Relaxed structures: amorphous Co70B25Fe5

A learned potential made each cell by melting and quenching, and DFT then relaxed it at 0 K.

A cell of the glass, with its volume free (B25Co69Fe5), relaxed in r2SCAN:
99
Lattice="9.7825 0 0 0 9.7825 0 0 0 9.7825" pbc="T T T"
Co 8.977 1.449 0.171
Co 6.607 2.409 0.159
Co 2.926 6.08 0.322
Co 4.014 8.458 0.263
Co 9.17 8.862 0.269
B 8.54 3.447 0.418
Fe 8.165 6.387 0.445
Co 2.905 1.041 0.56
B 0.86 0.514 0.877
Co 5.357 6.37 1.042
Fe 7.239 0.409 1.238
Co 0.907 2.538 1.342
B 0.996 6.067 1.299
Fe 1.729 8.455 1.301
Co 4.409 3.873 1.412
Co 6.927 4.42 1.352
Co 5.005 0.87 1.46
Co 2.022 4.429 1.882
Co 9.254 4.758 1.886
B 3.857 7.424 1.941
B 7.834 8.198 1.85
Co 8.254 2.462 2.204
B 3.786 5.628 2.206
Co 9.562 7.234 2.38
Co 5.792 8.492 2.39
Co 3.268 2.215 2.578
Co 9.204 9.709 2.554
B 5.515 5.015 2.717
Co 7.155 6.423 2.728
Co 5.929 2.663 2.805
Co 3.467 9.197 2.854
Co 1.48 0.831 2.972
Co 2.253 6.824 2.965
B 0.283 3.327 3.166
B 1.172 8.608 3.397
B 4.961 0.85 3.489
Co 7.047 0.587 3.58
Co 0.796 5.142 3.808
Co 4.684 6.692 3.805
Co 8.088 4.303 3.929
Co 3.358 4.508 3.862
B 8.685 6.217 4.04
B 4.314 2.714 4.16
Co 7.872 8.286 4.245
Co 9.194 1.95 4.255
B 7.28 2.455 4.373
Co 1.745 2.678 4.625
Co 5.664 4.218 4.57
Co 0.295 7.412 4.716
Co 3.41 0.994 4.774
Co 5.331 8.937 4.753
Co 2.545 8.653 5.029
Co 0.255 9.742 5.017
Co 6.643 6.331 5.158
Co 5.684 1.744 5.298
Co 2.604 6.439 5.488
B 2.11 4.489 5.63
B 4.235 5.286 5.563
B 0.734 5.797 5.636
Co 9.772 3.873 5.74
Co 7.868 0.897 6.008
Co 3.808 3.239 6.025
B 0.215 1.775 6.144
Co 7.473 3.539 6.119
B 8.763 8.541 6.12
Co 8.61 6.083 6.324
Co 4.784 7.04 6.455
Co 1.926 0.66 6.553
Co 6.741 8.48 6.678
Co 4.18 9.415 6.785
B 6.014 0.556 6.905
Co 5.721 4.755 6.906
Co 0.911 7.952 6.888
Co 1.684 3.195 7.246
B 9.269 4.459 7.522
Co 1.175 5.607 7.467
Co 9.62 0.166 7.586
Co 3.42 5.159 7.579
Co 5.987 2.455 7.678
Fe 8.769 2.483 7.863
Co 2.926 7.488 7.904
Co 3.448 1.555 7.964
B 4.184 3.385 7.995
Co 8.543 7.876 8.067
Co 6.535 6.535 8.185
B 5.021 8.175 8.192
Co 7.479 0.4 8.447
B 9.005 5.952 8.354
Co 7.591 4.423 8.649
Co 1.187 1.709 8.838
B 4.57 6.527 8.812
Co 5.224 0.393 8.931
Co 1.829 9.253 8.854
Co 5.267 4.543 9.188
Co 0.74 7.053 9.34
B 4.551 2.382 9.545
Co 2.708 3.523 9.473
Co 0.379 4.465 9.457
Fe 6.592 8.267 9.752

A cell of the glass, with its volume free (B25Co71Fe5), relaxed in r2SCAN:
101
Lattice="9.8742 0 0 0 9.8742 0 0 0 9.8742" pbc="T T T"
B 8.906 3.488 0.001
Co 6.364 0.946 0.156
Co 6.79 3.42 0.169
Co 2.463 5.813 0.171
Co 8.327 6.804 0.333
Co 6.223 5.785 0.369
B 2.939 3.675 0.806
Co 0.194 0.32 0.938
Co 4.366 7.319 0.984
Co 6.531 8.402 1.024
Co 2.417 1.513 1.171
Co 4.685 2.531 1.163
Co 2.072 8.408 1.222
B 8.03 0.074 1.364
Co 0.918 3.777 1.392
Co 0.631 6.318 1.549
Co 4.377 9.72 1.461
Co 8.555 2.184 1.57
Co 8.525 4.767 1.554
Co 4.133 5.085 1.761
B 6.588 2.478 1.982
Co 9.226 8.242 2.024
B 2.793 6.639 2.096
Co 6.311 4.336 2.49
Co 7.366 6.611 2.504
Co 6.463 0.645 2.56
B 3.808 1.46 2.703
B 0.823 9.433 2.721
Co 2.967 3.255 2.841
B 3.625 8.212 2.812
B 7.456 8.782 2.848
Co 0.924 1.769 2.961
Co 2.637 0.006 3.12
Co 1.811 5.252 3.329
Fe 8.895 0.494 3.382
Co 5.612 8.058 3.367
Co 9.557 3.768 3.483
B 5.782 5.935 3.544
Co 1.633 7.675 3.522
Co 5.169 2.526 3.613
B 4.555 4.495 3.58
Co 9.528 6.208 3.625
Co 3.916 6.469 3.925
Co 4.727 0.225 4.092
Co 7.531 2.442 4.059
B 1.595 3.353 4.306
Co 7.707 4.992 4.341
Co 8.001 7.738 4.568
Co 1.072 9.843 4.795
Co 6.982 9.767 4.814
Co 2.978 1.77 4.908
Co 3.234 4.352 5.074
Co 3.229 8.768 5.228
Co 0.285 2.215 5.34
Co 5.675 4.014 5.346
B 9 9.542 5.273
Co 0.343 7.624 5.442
Co 0.704 4.915 5.489
Co 6.136 6.468 5.458
Co 5.632 1.599 5.778
Co 2.472 6.668 5.828
B 5.274 9.304 5.849
B 4.271 5.796 6.003
Co 8.446 3.628 6.143
B 2.008 3.271 6.181
Co 8.063 1.292 6.324
B 6.671 8.2 6.254
Co 8.534 6.164 6.358
B 0.105 0.408 6.501
B 6.974 4.932 6.532
Co 4.115 2.931 6.916
Co 4.697 7.708 6.939
Co 8.647 8.589 7.015
Co 1.818 1.475 7.119
Co 1.577 8.811 7.094
Fe 3.912 0.39 7.249
B 9.668 1.949 7.382
Co 6.48 2.999 7.541
Co 2.773 4.888 7.507
Co 0.826 6.424 7.47
Co 0.547 3.771 7.553
Co 5.361 5.368 7.558
Fe 6.539 0.01 7.655
Co 6.85 7.273 8.137
B 8.87 6.895 8.285
Co 0.155 0.225 8.497
Fe 7.852 4.903 8.496
Fe 2.93 7.505 8.498
Co 8.199 1.877 8.793
Co 3.101 2.412 8.939
B 5.17 2.415 8.947
B 4.981 6.797 8.955
Co 4.931 8.899 9.118
B 1.896 4.055 9.244
Co 2.439 9.843 9.189
Co 4.425 4.374 9.334
Co 0.65 2.347 9.425
Co 0.137 5.242 9.398
Co 0.563 7.881 9.381
Co 8.184 9.083 9.379
B 4.321 0.937 9.584

A cell of the glass, with its volume free (B25Co69Fe5), relaxed in r2SCAN:
99
Lattice="9.7782 0 0 0 9.7782 0 0 0 9.7782" pbc="T T T"
Co 7.645 1.754 0.145
B 4.099 8.541 0.111
Co 2.369 7.257 0.169
B 2.853 5.213 0.276
Co 0.073 6.698 0.265
Co 2.14 9.619 0.305
B 0.241 8.815 0.376
Co 4.612 6.41 0.746
Co 0.942 4.372 0.755
B 6.154 4.892 1.007
Co 5.796 2.77 1.265
Co 8.258 4.86 1.268
Co 6.011 8.25 1.267
B 7.143 0.168 1.369
Co 3.693 1.283 1.474
Co 3.137 3.615 1.622
Co 9.162 0.291 1.718
Co 8.471 7.733 1.723
Co 9.075 2.721 1.973
Co 3.683 8.466 2.03
Co 1.418 1.74 2.111
Co 1.121 8.093 2.067
Co 2.563 5.996 2.285
B 2.209 9.713 2.385
Co 5.416 0.304 2.544
Co 6.593 6.394 2.482
Co 4.865 4.81 2.672
Co 0.132 6.023 2.656
B 4.489 6.76 2.802
Co 7.35 1.52 3.023
B 8.899 4.322 3.097
Co 1.085 3.89 3.324
Co 6.942 3.94 3.309
Co 7.435 8.9 3.312
B 2.713 2.638 3.411
Co 4.781 2.507 3.468
B 3.05 4.43 3.456
B 8.211 6.841 3.537
Co 0.644 0.057 3.688
Co 3.24 0.713 3.907
Fe 2.596 8.008 4.123
Co 5.242 8.059 4.056
Co 0.076 7.692 4.508
Fe 8.732 2.837 4.62
B 6.466 2.44 4.686
Co 1.461 5.729 4.733
Co 3.817 5.954 4.666
Co 5.933 0.385 4.823
B 5.202 3.956 4.793
Co 8.654 5.33 4.789
Co 6.184 5.796 4.766
Co 1.244 2 4.865
Co 8.64 0.075 5.137
Co 3.06 3.625 5.23
Co 7.462 7.627 5.242
Co 3.743 9.394 5.822
Co 4.814 2.139 6.022
B 2.841 1.661 6.094
Co 6.939 3.809 6.105
Co 1.378 9.618 6.137
B 9.497 1.682 6.17
Co 7.311 1.464 6.368
Co 0.738 4.137 6.377
B 2.717 5.278 6.441
Co 2.178 7.272 6.39
Co 4.994 7.401 6.364
B 9.446 8.473 6.442
B 8.556 4.692 6.716
Co 4.903 4.815 6.709
Co 9.625 6.494 6.686
Co 5.495 0.038 7.236
Co 7.473 8.591 7.218
Co 7.098 6.1 7.276
Co 1.267 2.004 7.351
Co 9.196 0.391 7.643
Fe 3.118 3.519 7.649
Co 8.705 2.824 7.737
Co 3.51 1.11 8.015
Co 3.253 8.576 8.045
B 7.201 0.673 8.249
Co 5.818 2.341 8.152
Fe 3.726 6.218 8.194
B 1.486 0.331 8.292
Co 1.563 5.524 8.271
B 8.591 7.18 8.335
Co 0.748 8.213 8.265
B 0.744 3.529 8.588
Co 9.063 5.097 8.597
Fe 5.659 7.867 8.632
B 5.696 5.679 8.683
Co 6.973 4.131 8.993
Co 4.544 4.199 9.461
Co 8.04 8.955 9.51
Co 0.224 1.598 9.633
B 4.388 2.197 9.583
Co 2.33 2.44 9.593
Co 5.516 0.424 9.698
B 8.913 3.407 9.757
Co 7.243 6.525 9.771

A cell of the glass, with its volume free (B25Co71Fe5), relaxed in r2SCAN:
101
Lattice="9.8719 0 0 0 9.8719 0 0 0 9.8719" pbc="T T T"
Co 8.644 7.26 0.122
Co 5.213 0.738 0.196
Co 6.796 4.46 0.207
Co 0.721 5.258 0.165
Fe 4.873 3.059 0.36
Fe 9.139 3.409 0.638
Co 1.39 7.596 0.671
Co 3.228 5.377 0.828
B 5.316 5.938 0.788
Co 1.437 0.175 0.852
B 8.534 5.4 0.852
Co 5.583 8.279 0.863
Co 8.878 0.84 1.303
B 9.64 8.76 1.292
B 0.662 1.975 1.435
B 6.64 0.329 1.6
Co 7.026 2.434 1.622
Co 3.115 1.677 1.769
B 3.447 3.637 1.788
Co 3.602 9.209 1.848
Co 7.021 6.334 1.879
B 1.455 5.768 2.047
Co 7.773 8.623 1.978
Co 1.488 3.66 2.197
B 7.565 4.316 2.155
B 9.72 4.837 2.194
Co 5.271 4.459 2.27
Co 9.551 6.892 2.363
Co 4.694 6.961 2.596
Co 5.234 1.687 2.745
Co 2.281 7.426 2.876
Co 9.121 2.865 3.012
Co 3.14 5.222 3.226
Co 1.305 1.311 3.265
Co 0.07 9.212 3.284
Co 5.702 9.247 3.314
Fe 7.653 0.853 3.54
B 2.169 9.325 3.637
Co 3.343 2.968 3.699
Co 8.396 5.291 3.717
B 3.8 8.458 3.885
Co 6.697 3.325 3.984
Co 7.741 7.632 4.029
Co 3.705 0.627 4.202
Fe 1.006 5.437 4.212
Co 6.174 5.683 4.155
B 4.663 4.334 4.369
B 5.692 7.555 4.366
B 5.634 0.795 4.902
B 8.484 2.801 4.938
Co 0.878 2.937 4.902
Co 1.191 7.858 4.892
Co 3.817 6.641 4.978
B 9.342 4.33 5.108
B 9.071 8.671 5.12
Co 9.231 0.881 5.271
B 2.737 2.107 5.397
Co 1.643 0.429 5.534
Co 4.735 2.56 5.697
Co 2.811 4.294 5.676
Co 4.846 8.799 5.67
Co 7.114 9.328 5.677
Co 9.154 6.613 5.841
Co 7.041 1.898 5.905
Co 7.622 4.565 6.071
Co 5.228 4.94 6.196
Co 6.565 6.946 6.23
Co 1.919 6.311 6.458
Fe 3.745 0.639 6.711
Co 0.434 4.669 6.782
Co 2.736 8.408 6.846
Co 0.286 8.829 6.846
B 0.301 0.98 7.123
Co 1.641 2.521 7.142
Co 8.979 2.752 7.055
B 4.032 3.834 7.22
Co 4.419 6.862 7.29
Co 8.243 0.464 7.518
Co 5.885 0.987 7.702
B 6.602 5.354 7.692
Co 8.085 7.929 7.665
Co 6.232 3.331 7.767
Co 5.535 8.681 8.097
Co 2.399 4.47 8.222
Co 0.325 6.79 8.167
Co 1.936 0.46 8.261
Co 3.864 2.273 8.34
Co 8.542 5.084 8.465
B 0.388 3.705 8.609
B 1.632 8.399 8.611
Co 4.749 5.006 8.737
Co 2.626 6.642 8.744
Co 9.857 1.701 9.073
Co 6.558 6.74 9.101
Co 9.72 9.182 9.163
Co 7.448 2.011 9.263
Co 3.507 8.84 9.374
B 4.452 6.985 9.538
Co 7.339 9.392 9.532
B 3.174 0.945 9.797
Co 1.951 2.779 9.839
